Relaxed structures from a DFT study of an adlayer of atomic H on Hf/N-terminated HfN(100)

They can include metastable forms and reference structures, such as a clean host or a free molecule. Learned potentials proposed many of the starting structures, and made any amorphous part.

A slab (H20Hf40N40), relaxed in rev-vdW-DF2 with the first 40 atoms held:
100
Lattice="10.1277 0 0 0 10.1277 0 0 0 22.5" pbc="T T F"
N 0.01 0 6
Hf 5.074 0 6
N 3.048 1.013 6
Hf 8.112 1.013 6
Hf 1.023 2.026 6
N 6.087 2.026 6
Hf 4.061 3.038 6
N 9.125 3.038 6
N 2.035 4.051 6
Hf 7.099 4.051 6
Hf 0.01 5.064 6
N 5.074 5.064 6
Hf 3.048 6.077 6
N 8.112 6.077 6
N 1.023 7.089 6
Hf 6.087 7.089 6
N 4.061 8.102 6
Hf 9.125 8.102 6
Hf 2.035 9.115 6
N 7.099 9.115 6
Hf 0.01 0 8.265
N 5.074 0 8.265
Hf 3.048 1.013 8.265
N 8.112 1.013 8.265
N 1.023 2.026 8.265
Hf 6.087 2.026 8.265
N 4.061 3.038 8.265
Hf 9.125 3.038 8.265
Hf 2.035 4.051 8.265
N 7.099 4.051 8.265
N 0.01 5.064 8.265
Hf 5.074 5.064 8.265
N 3.048 6.077 8.265
Hf 8.112 6.077 8.265
Hf 1.023 7.089 8.265
N 6.087 7.089 8.265
Hf 4.061 8.102 8.265
N 9.125 8.102 8.265
N 2.035 9.115 8.265
Hf 7.099 9.115 8.265
N 4.056 8.107 10.549
N 0.016 0 10.572
N 3.052 1.021 10.556
N 6.089 2.023 10.58
N 9.124 3.039 10.553
N 2.037 4.048 10.558
N 5.068 5.068 10.579
N 8.111 6.069 10.576
N 1.019 7.089 10.574
Hf 9.127 8.095 10.633
N 7.103 9.112 10.573
Hf 8.124 1.008 10.669
Hf 1.028 2.03 10.7
Hf 4.06 3.041 10.71
Hf 7.099 4.049 10.695
Hf 0.006 5.057 10.712
Hf 3.037 6.082 10.656
Hf 6.087 7.093 10.662
Hf 2.036 9.122 10.7
Hf 5.072 10.126 10.654
N 5.089 0.003 12.676
N 8.117 1.016 12.679
N 1.032 2.031 12.714
N 4.12 3.063 12.725
N 7.045 4.036 12.72
N 0.002 5.03 12.713
N 3.038 6.091 12.679
N 6.059 7.087 12.675
N 9.124 8.078 12.694
N 2.052 9.138 12.7
Hf 6.131 1.926 13.277
Hf 5.01 5.184 13.278
Hf 0.056 0.06 13.395
Hf 3.074 1.03 13.444
Hf 9.123 3.03 13.45
Hf 2.038 4.039 13.448
Hf 8.064 5.993 13.411
Hf 1.083 7.055 13.393
Hf 4.05 8.139 13.406
Hf 7.046 9.114 13.366
H 9.135 8.097 13.758
H 1.541 0.52 14.627
H 6.596 0.486 14.557
H 4.671 1.536 14.592
H 9.636 1.51 14.629
H 2.565 2.538 14.648
H 7.53 2.486 14.595
H 0.518 3.535 14.646
H 8.586 4.541 14.648
H 3.617 4.609 14.593
H 6.493 5.55 14.59
H 1.548 5.574 14.622
H 4.548 6.607 14.566
H 9.62 6.572 14.581
H 2.546 7.595 14.61
H 7.588 7.574 14.57
H 0.518 8.603 14.575
H 5.582 8.623 14.6
H 3.578 9.645 14.626
H 8.613 9.607 14.561

A slab (H20Hf40N40), relaxed in rev-vdW-DF2 with the first 40 atoms held:
100
Lattice="10.1277 0 0 0 10.1277 0 0 0 22.5" pbc="T T F"
N 0.01 0 6
Hf 5.074 0 6
N 3.048 1.013 6
Hf 8.112 1.013 6
Hf 1.023 2.026 6
N 6.087 2.026 6
Hf 4.061 3.038 6
N 9.125 3.038 6
N 2.035 4.051 6
Hf 7.099 4.051 6
Hf 0.01 5.064 6
N 5.074 5.064 6
Hf 3.048 6.077 6
N 8.112 6.077 6
N 1.023 7.089 6
Hf 6.087 7.089 6
N 4.061 8.102 6
Hf 9.125 8.102 6
Hf 2.035 9.115 6
N 7.099 9.115 6
Hf 0.01 0 8.265
N 5.074 0 8.265
Hf 3.048 1.013 8.265
N 8.112 1.013 8.265
N 1.023 2.026 8.265
Hf 6.087 2.026 8.265
N 4.061 3.038 8.265
Hf 9.125 3.038 8.265
Hf 2.035 4.051 8.265
N 7.099 4.051 8.265
N 0.01 5.064 8.265
Hf 5.074 5.064 8.265
N 3.048 6.077 8.265
Hf 8.112 6.077 8.265
Hf 1.023 7.089 8.265
N 6.087 7.089 8.265
Hf 4.061 8.102 8.265
N 9.125 8.102 8.265
N 2.035 9.115 8.265
Hf 7.099 9.115 8.265
N 3.051 1.009 10.606
Hf 8.107 1.005 10.613
Hf 1.033 2.012 10.564
N 6.089 2.031 10.594
Hf 4.061 3.036 10.6
N 9.122 3.039 10.629
N 2.031 4.046 10.616
Hf 7.082 4.069 10.602
Hf 0.015 5.079 10.608
N 5.072 5.066 10.591
N 8.107 6.09 10.584
N 1.028 7.085 10.566
Hf 6.078 7.103 10.62
N 4.062 8.099 10.563
Hf 9.123 8.102 10.578
Hf 2.045 9.101 10.621
N 7.094 9.122 10.573
N 0.014 10.118 10.603
Hf 5.074 0.007 10.652
Hf 3.052 6.067 10.651
N 9.123 8.1 12.631
N 5.073 0.009 12.686
N 8.165 1.039 12.676
N 0.952 1.973 12.67
N 4.081 3.034 12.688
N 7.17 4.104 12.671
N 10.087 5.064 12.671
N 3.039 6.052 12.685
N 6.084 7.109 12.661
N 2.049 9.08 12.662
Hf 9.047 3.084 13.02
Hf 8.088 6.225 13.223
Hf 0.004 9.941 13.193
Hf 3.09 0.889 13.33
Hf 1.994 4.146 13.329
Hf 6.165 2.006 13.377
Hf 5.133 5.135 13.357
Hf 1.029 7.068 13.369
Hf 4.067 8.078 13.379
Hf 7.081 9.139 13.366
H 1.053 1.997 13.717
H 4.057 3.051 13.745
H 1.44 0.457 14.52
H 2.502 2.523 14.505
H 7.768 2.603 14.502
H 0.312 3.461 14.476
H 6.672 5.638 14.543
H 9.564 6.59 14.538
H 7.613 7.634 14.526
H 0.496 8.577 14.524
H 8.683 9.615 14.525
H 6.627 0.533 14.598
H 4.582 1.51 14.568
H 5.63 3.559 14.556
H 3.549 4.556 14.554
H 1.506 5.55 14.596
H 4.599 6.575 14.59
H 2.533 7.576 14.586
H 5.59 8.608 14.583
H 3.554 9.598 14.59

A slab (H20Hf40N40), relaxed in rev-vdW-DF2 with the first 40 atoms held:
100
Lattice="10.1277 0 0 0 10.1277 0 0 0 22.5" pbc="T T F"
N 0.01 0 6
Hf 5.074 0 6
N 3.048 1.013 6
Hf 8.112 1.013 6
Hf 1.023 2.026 6
N 6.087 2.026 6
Hf 4.061 3.038 6
N 9.125 3.038 6
N 2.035 4.051 6
Hf 7.099 4.051 6
Hf 0.01 5.064 6
N 5.074 5.064 6
Hf 3.048 6.077 6
N 8.112 6.077 6
N 1.023 7.089 6
Hf 6.087 7.089 6
N 4.061 8.102 6
Hf 9.125 8.102 6
Hf 2.035 9.115 6
N 7.099 9.115 6
Hf 0.01 0 8.265
N 5.074 0 8.265
Hf 3.048 1.013 8.265
N 8.112 1.013 8.265
N 1.023 2.026 8.265
Hf 6.087 2.026 8.265
N 4.061 3.038 8.265
Hf 9.125 3.038 8.265
Hf 2.035 4.051 8.265
N 7.099 4.051 8.265
N 0.01 5.064 8.265
Hf 5.074 5.064 8.265
N 3.048 6.077 8.265
Hf 8.112 6.077 8.265
Hf 1.023 7.089 8.265
N 6.087 7.089 8.265
Hf 4.061 8.102 8.265
N 9.125 8.102 8.265
N 2.035 9.115 8.265
Hf 7.099 9.115 8.265
N 1.016 7.093 10.548
N 4.067 8.097 10.547
N 7.103 9.113 10.549
N 0.01 0.006 10.576
N 3.055 1.005 10.596
Hf 1.025 2.029 10.631
N 6.085 2.026 10.557
N 9.126 3.039 10.576
N 2.035 4.06 10.597
N 5.076 5.057 10.559
Hf 3.053 6.083 10.648
N 8.107 6.08 10.552
Hf 8.114 1.019 10.713
Hf 4.064 3.035 10.711
Hf 7.095 4.048 10.7
Hf 10.126 5.073 10.673
Hf 6.089 7.082 10.707
Hf 9.12 8.109 10.691
Hf 2.031 9.108 10.666
Hf 5.086 10.118 10.654
N 8.103 1.026 12.714
N 1.103 2.057 12.711
N 4.008 3.009 12.727
N 7.099 4.037 12.715
N 10.126 5.094 12.684
N 3.043 6.084 12.673
N 6.089 7.069 12.707
N 9.12 8.131 12.704
N 2.039 9.097 12.679
N 5.08 10.099 12.679
Hf 3.154 0.854 13.25
Hf 2.032 4.234 13.248
Hf 9.055 3.091 13.413
Hf 5.085 5.047 13.445
Hf 8.104 6.101 13.435
Hf 1.009 7.125 13.411
Hf 4.072 8.047 13.413
Hf 7.084 9.108 13.436
Hf 10.101 10.072 13.406
Hf 6.081 2.016 13.451
H 0.983 2.022 13.761
H 1.619 0.54 14.561
H 6.572 0.499 14.634
H 4.502 1.448 14.59
H 9.659 1.541 14.585
H 7.604 2.546 14.644
H 5.569 3.53 14.649
H 0.608 3.582 14.562
H 3.47 4.559 14.583
H 8.611 4.57 14.629
H 1.534 5.599 14.562
H 6.592 5.565 14.634
H 4.559 6.549 14.627
H 9.633 6.608 14.62
H 2.538 7.586 14.611
H 7.601 7.604 14.634
H 0.507 8.626 14.625
H 5.567 8.588 14.621
H 3.571 9.587 14.561
H 8.623 9.624 14.631

A slab (H24Hf40N40), relaxed in rev-vdW-DF2 with the first 40 atoms held:
104
Lattice="10.1277 0 0 0 10.1277 0 0 0 22.5" pbc="T T F"
N 0.01 0 6
Hf 5.074 0 6
N 3.048 1.013 6
Hf 8.112 1.013 6
Hf 1.023 2.026 6
N 6.087 2.026 6
Hf 4.061 3.038 6
N 9.125 3.038 6
N 2.035 4.051 6
Hf 7.099 4.051 6
Hf 0.01 5.064 6
N 5.074 5.064 6
Hf 3.048 6.077 6
N 8.112 6.077 6
N 1.023 7.089 6
Hf 6.087 7.089 6
N 4.061 8.102 6
Hf 9.125 8.102 6
Hf 2.035 9.115 6
N 7.099 9.115 6
Hf 0.01 0 8.265
N 5.074 0 8.265
Hf 3.048 1.013 8.265
N 8.112 1.013 8.265
N 1.023 2.026 8.265
Hf 6.087 2.026 8.265
N 4.061 3.038 8.265
Hf 9.125 3.038 8.265
Hf 2.035 4.051 8.265
N 7.099 4.051 8.265
N 0.01 5.064 8.265
Hf 5.074 5.064 8.265
N 3.048 6.077 8.265
Hf 8.112 6.077 8.265
Hf 1.023 7.089 8.265
N 6.087 7.089 8.265
Hf 4.061 8.102 8.265
N 9.125 8.102 8.265
N 2.035 9.115 8.265
Hf 7.099 9.115 8.265
N 0.01 0 10.605
Hf 5.074 0 10.623
N 3.05 1.013 10.598
Hf 8.113 1.013 10.623
Hf 1.025 2.026 10.572
N 6.085 2.029 10.572
Hf 4.059 3.037 10.572
N 9.126 3.035 10.572
N 2.034 4.051 10.598
Hf 7.099 4.05 10.623
Hf 0.01 5.064 10.623
N 5.074 5.064 10.605
Hf 3.049 6.077 10.623
N 8.114 6.077 10.598
N 1.021 7.093 10.572
Hf 6.088 7.09 10.572
N 4.063 8.099 10.572
Hf 9.123 8.101 10.572
Hf 2.035 9.114 10.623
N 7.097 9.114 10.598
N 5.074 0 12.658
N 8.087 1.022 12.658
N 1.009 2.016 12.663
N 4.075 3.048 12.663
N 7.124 4.042 12.658
N 0.01 5.064 12.658
N 3.024 6.086 12.658
N 6.073 7.08 12.663
N 9.139 8.111 12.663
N 2.06 9.106 12.658
Hf 0.01 0 13.301
Hf 3.089 0.916 13.299
Hf 6.143 2.016 13.334
Hf 9.068 3.047 13.334
Hf 1.995 4.148 13.299
Hf 5.074 5.064 13.301
Hf 8.153 5.98 13.299
Hf 1.079 7.08 13.334
Hf 4.005 8.111 13.334
Hf 7.059 9.212 13.299
H 1.061 2.067 13.723
H 4.023 2.996 13.723
H 6.125 7.131 13.723
H 9.087 8.06 13.723
H 1.533 0.497 14.524
H 4.568 1.517 14.535
H 9.634 1.503 14.535
H 2.542 2.532 14.496
H 0.516 3.547 14.535
H 5.578 3.561 14.535
H 3.551 4.567 14.524
H 6.597 5.561 14.524
H 4.57 6.567 14.535
H 9.632 6.58 14.535
H 7.606 7.596 14.496
H 0.514 8.624 14.535
H 5.58 8.611 14.535
H 8.615 9.631 14.524
H 6.594 0.516 14.567
H 7.606 2.532 14.576
H 8.617 4.548 14.567
H 1.53 5.58 14.567
H 2.542 7.596 14.576
H 3.553 9.612 14.567

A slab (H24Hf40N40), relaxed in rev-vdW-DF2 with the first 40 atoms held:
104
Lattice="10.1277 0 0 0 10.1277 0 0 0 22.5" pbc="T T F"
N 0.01 0 6
Hf 5.074 0 6
N 3.048 1.013 6
Hf 8.112 1.013 6
Hf 1.023 2.026 6
N 6.087 2.026 6
Hf 4.061 3.038 6
N 9.125 3.038 6
N 2.035 4.051 6
Hf 7.099 4.051 6
Hf 0.01 5.064 6
N 5.074 5.064 6
Hf 3.048 6.077 6
N 8.112 6.077 6
N 1.023 7.089 6
Hf 6.087 7.089 6
N 4.061 8.102 6
Hf 9.125 8.102 6
Hf 2.035 9.115 6
N 7.099 9.115 6
Hf 0.01 0 8.265
N 5.074 0 8.265
Hf 3.048 1.013 8.265
N 8.112 1.013 8.265
N 1.023 2.026 8.265
Hf 6.087 2.026 8.265
N 4.061 3.038 8.265
Hf 9.125 3.038 8.265
Hf 2.035 4.051 8.265
N 7.099 4.051 8.265
N 0.01 5.064 8.265
Hf 5.074 5.064 8.265
N 3.048 6.077 8.265
Hf 8.112 6.077 8.265
Hf 1.023 7.089 8.265
N 6.087 7.089 8.265
Hf 4.061 8.102 8.265
N 9.125 8.102 8.265
N 2.035 9.115 8.265
Hf 7.099 9.115 8.265
N 0.009 0.003 10.579
N 3.047 1.015 10.596
Hf 8.112 1.011 10.628
Hf 1.018 2.026 10.572
N 6.086 2.023 10.572
Hf 4.059 3.036 10.57
N 9.123 3.036 10.576
Hf 7.101 4.048 10.622
N 2.032 4.052 10.623
Hf 0.008 5.067 10.622
N 5.077 5.063 10.623
Hf 3.051 6.079 10.57
N 8.114 6.079 10.576
N 1.024 7.092 10.572
Hf 6.091 7.09 10.572
N 4.062 8.1 10.596
Hf 9.125 8.104 10.628
Hf 2.034 9.117 10.624
N 7.1 9.112 10.579
Hf 5.075 10.126 10.624
N 8.093 1.003 12.664
N 1.006 2.035 12.664
N 4.083 3.028 12.658
N 7.113 4.037 12.658
N 10.124 5.078 12.658
N 3.026 6.087 12.658
N 6.103 7.08 12.664
N 9.144 8.112 12.664
N 2.044 9.123 12.659
N 5.065 10.12 12.659
Hf 3.071 0.93 13.298
Hf 6.144 1.975 13.338
Hf 9.05 3.058 13.335
Hf 1.949 4.094 13.268
Hf 5.16 5.021 13.268
Hf 8.187 6.057 13.335
Hf 0.966 7.14 13.338
Hf 4.038 8.184 13.298
Hf 7.137 9.165 13.333
Hf 10.1 10.077 13.333
H 0.98 1.976 13.725
H 4.023 3.001 13.716
H 3.086 6.113 13.716
H 6.129 7.139 13.725
H 1.53 0.511 14.532
H 4.559 1.504 14.539
H 9.626 1.519 14.539
H 2.533 2.547 14.493
H 5.59 3.543 14.532
H 0.507 3.557 14.528
H 3.555 4.557 14.483
H 1.52 5.572 14.532
H 6.603 5.558 14.528
H 4.576 6.568 14.493
H 2.551 7.61 14.539
H 7.611 7.596 14.539
H 5.58 8.603 14.532
H 6.605 0.494 14.575
H 7.599 2.522 14.576
H 8.618 4.558 14.57
H 9.638 6.593 14.576
H 0.504 8.621 14.575
H 3.555 9.621 14.561
H 8.619 9.621 14.57

A slab (H24Hf40N40), relaxed in rev-vdW-DF2 with the first 40 atoms held:
104
Lattice="10.1277 0 0 0 10.1277 0 0 0 22.5" pbc="T T F"
N 0.01 0 6
Hf 5.074 0 6
N 3.048 1.013 6
Hf 8.112 1.013 6
Hf 1.023 2.026 6
N 6.087 2.026 6
Hf 4.061 3.038 6
N 9.125 3.038 6
N 2.035 4.051 6
Hf 7.099 4.051 6
Hf 0.01 5.064 6
N 5.074 5.064 6
Hf 3.048 6.077 6
N 8.112 6.077 6
N 1.023 7.089 6
Hf 6.087 7.089 6
N 4.061 8.102 6
Hf 9.125 8.102 6
Hf 2.035 9.115 6
N 7.099 9.115 6
Hf 0.01 0 8.265
N 5.074 0 8.265
Hf 3.048 1.013 8.265
N 8.112 1.013 8.265
N 1.023 2.026 8.265
Hf 6.087 2.026 8.265
N 4.061 3.038 8.265
Hf 9.125 3.038 8.265
Hf 2.035 4.051 8.265
N 7.099 4.051 8.265
N 0.01 5.064 8.265
Hf 5.074 5.064 8.265
N 3.048 6.077 8.265
Hf 8.112 6.077 8.265
Hf 1.023 7.089 8.265
N 6.087 7.089 8.265
Hf 4.061 8.102 8.265
N 9.125 8.102 8.265
N 2.035 9.115 8.265
Hf 7.099 9.115 8.265
N 0.007 0.003 10.604
N 3.05 1.013 10.597
Hf 8.11 1.013 10.635
Hf 1.021 2.026 10.565
N 6.086 2.026 10.575
Hf 4.061 3.037 10.58
N 9.123 3.038 10.573
N 2.034 4.051 10.624
Hf 7.1 4.05 10.615
Hf 0.009 5.067 10.629
N 5.075 5.064 10.598
Hf 3.052 6.077 10.563
N 8.115 6.079 10.576
N 1.023 7.093 10.601
Hf 6.089 7.089 10.635
N 4.062 8.099 10.572
Hf 9.122 8.103 10.565
Hf 2.035 9.115 10.631
N 7.099 9.113 10.579
Hf 5.075 10.126 10.615
N 8.089 1.023 12.661
N 1.001 2.031 12.665
N 4.077 3.027 12.658
N 7.114 4.06 12.662
N 0.003 5.063 12.656
N 3.036 6.087 12.665
N 6.09 7.081 12.662
N 9.134 8.11 12.668
N 2.054 9.123 12.655
N 5.075 10.106 12.661
Hf 10.118 0.009 13.298
Hf 3.087 0.916 13.3
Hf 6.146 1.989 13.337
Hf 9.052 3.067 13.336
Hf 1.961 4.086 13.268
Hf 5.18 5.089 13.3
Hf 8.102 6.026 13.331
Hf 1.026 7.112 13.302
Hf 4.098 8.148 13.332
Hf 7.036 9.137 13.331
H 1.028 2.013 13.729
H 4.067 3.039 13.715
H 3.133 6.093 13.725
H 9.04 8.085 13.733
H 1.52 0.511 14.524
H 4.57 1.5 14.534
H 9.629 1.515 14.536
H 2.531 2.536 14.492
H 5.594 3.548 14.534
H 0.514 3.552 14.534
H 3.546 4.563 14.491
H 1.526 5.579 14.524
H 4.569 6.57 14.538
H 9.644 6.601 14.533
H 2.544 7.593 14.537
H 7.623 7.6 14.537
H 0.508 8.624 14.526
H 8.618 9.619 14.529
H 6.586 0.496 14.571
H 7.598 2.534 14.577
H 8.604 4.559 14.573
H 6.609 5.561 14.566
H 5.576 8.616 14.572
H 3.57 9.619 14.569

A slab (H24Hf40N40), relaxed in rev-vdW-DF2 with the first 40 atoms held:
104
Lattice="10.1277 0 0 0 10.1277 0 0 0 22.5" pbc="T T F"
N 0.01 0 6
Hf 5.074 0 6
N 3.048 1.013 6
Hf 8.112 1.013 6
Hf 1.023 2.026 6
N 6.087 2.026 6
Hf 4.061 3.038 6
N 9.125 3.038 6
N 2.035 4.051 6
Hf 7.099 4.051 6
Hf 0.01 5.064 6
N 5.074 5.064 6
Hf 3.048 6.077 6
N 8.112 6.077 6
N 1.023 7.089 6
Hf 6.087 7.089 6
N 4.061 8.102 6
Hf 9.125 8.102 6
Hf 2.035 9.115 6
N 7.099 9.115 6
Hf 0.01 0 8.265
N 5.074 0 8.265
Hf 3.048 1.013 8.265
N 8.112 1.013 8.265
N 1.023 2.026 8.265
Hf 6.087 2.026 8.265
N 4.061 3.038 8.265
Hf 9.125 3.038 8.265
Hf 2.035 4.051 8.265
N 7.099 4.051 8.265
N 0.01 5.064 8.265
Hf 5.074 5.064 8.265
N 3.048 6.077 8.265
Hf 8.112 6.077 8.265
Hf 1.023 7.089 8.265
N 6.087 7.089 8.265
Hf 4.061 8.102 8.265
N 9.125 8.102 8.265
N 2.035 9.115 8.265
Hf 7.099 9.115 8.265
Hf 8.12 1.017 10.537
Hf 1.031 2.027 10.545
Hf 4.05 3.035 10.538
Hf 7.093 4.05 10.543
Hf 10.126 5.073 10.549
Hf 6.09 7.085 10.533
Hf 2.03 9.104 10.549
N 0.013 0.006 10.626
N 3.05 1.003 10.632
N 6.083 2.025 10.644
N 9.128 3.038 10.649
N 2.03 4.061 10.628
N 5.072 5.058 10.648
Hf 3.054 6.086 10.554
N 8.108 6.081 10.612
N 1.021 7.091 10.563
N 4.066 8.099 10.586
Hf 9.124 8.108 10.581
N 7.103 9.112 10.615
Hf 5.086 10.118 10.558
N 0.004 5.106 12.627
N 3.039 6.099 12.625
N 9.145 8.107 12.645
N 2.036 9.086 12.627
N 5.075 10.105 12.625
N 8.096 0.998 12.66
N 1.101 2.081 12.681
N 3.984 3.01 12.679
N 7.109 4.035 12.655
N 6.082 7.082 12.657
Hf 3.109 0.799 13.107
Hf 1.954 4.274 13.122
Hf 9.166 3.109 13.248
Hf 5.001 5.095 13.239
Hf 6.049 1.95 13.251
Hf 8.225 6.135 13.259
Hf 1.03 7.129 13.314
Hf 4.005 8.086 13.282
Hf 7.089 9.103 13.262
Hf 0.041 10.014 13.264
H 8.189 1.023 13.714
H 1.072 1.957 13.723
H 3.992 3.015 13.729
H 7.065 4.115 13.704
H 6.107 7.09 13.719
H 1.614 0.516 14.476
H 6.577 0.492 14.504
H 4.489 1.47 14.482
H 9.651 1.527 14.474
H 7.611 2.526 14.49
H 5.545 3.532 14.476
H 0.568 3.611 14.484
H 3.47 4.553 14.481
H 8.649 4.573 14.497
H 1.521 5.612 14.49
H 6.578 5.565 14.481
H 4.556 6.554 14.505
H 9.645 6.603 14.54
H 2.547 7.606 14.542
H 7.609 7.605 14.508
H 0.527 8.625 14.547
H 5.576 8.589 14.507
H 3.547 9.583 14.476
H 8.616 9.611 14.509
